Relaxed surfaces of CdZn2Sn3N6 (P31m)

Miller indices refer to the conventional cell with roughly a = 5.7 Å, c = 5.3 Å. A slab's termination, or an adsorbate's site, needn't be the most stable one. Unless it was free, the lattice is the bulk crystal's, which may come from another functional.

A (11-22) slab (6 Cd, 36 N, 18 Sn and 12 Zn atoms), relaxed in r2SCAN+rVV10 with the first 24 atoms held:
72
Lattice="7.8803 0 0 0 9.7533 0 0 0 24.8487" pbc="T T F"
Cd 2.124 0 11.129
Zn 2.166 3.251 11.172
Zn 2.166 6.502 11.172
N 3.67 1.721 11.288
N 3.67 8.032 11.288
N 3.552 4.877 11.403
Sn 5.29 0 11.621
N 6.525 4.877 11.599
N 6.672 1.626 11.75
Sn 5.246 3.216 11.664
Sn 5.246 6.538 11.664
N 6.672 8.128 11.75
Zn 0.154 1.626 13.142
Cd 0.112 4.877 13.099
Zn 0.154 8.128 13.142
N 1.658 3.156 13.257
N 1.658 6.598 13.257
N 1.54 0 13.373
N 4.513 0 13.569
Sn 3.234 1.661 13.634
Sn 3.278 4.877 13.591
Sn 3.234 8.092 13.634
N 4.66 3.251 13.719
N 4.66 6.502 13.719
Cd 6.241 0 7.171
N 7.723 1.699 7.429
Zn 6.417 3.235 7.414
N 2.633 4.877 7.42
Zn 6.417 6.519 7.414
N 7.723 8.054 7.429
N 7.472 4.877 7.516
N 2.837 1.616 7.733
N 2.837 8.137 7.733
Sn 1.561 0 7.77
Sn 1.508 3.198 7.765
Sn 1.508 6.556 7.765
Cd 4.104 4.877 9
Zn 4.167 1.62 9.15
Zn 4.167 8.134 9.15
N 5.626 3.13 9.318
N 5.626 6.624 9.318
N 5.577 0 9.382
N 0.667 0 9.663
Sn 7.275 1.647 9.705
Sn 7.337 4.877 9.682
Sn 7.275 8.106 9.705
N 0.81 3.249 9.789
N 0.81 6.504 9.789
Cd 6.061 0 14.962
Zn 6.053 3.271 15.066
Zn 6.053 6.482 15.066
N 7.561 1.725 15.196
N 7.561 8.028 15.196
N 7.409 4.877 15.273
N 2.544 4.877 15.605
Sn 1.303 0 15.654
N 2.666 1.631 15.714
Sn 1.248 3.224 15.675
Sn 1.248 6.529 15.675
N 2.666 8.122 15.714
Zn 4.189 1.575 16.886
Zn 4.189 8.179 16.886
N 5.5 3.139 17.133
Cd 4.043 4.877 17.121
N 5.5 6.614 17.133
N 5.422 0 17.203
Sn 7.084 1.638 17.42
Sn 7.116 4.877 17.424
Sn 7.084 8.116 17.42
N 0.464 0 17.61
N 0.512 3.253 17.679
N 0.512 6.5 17.679
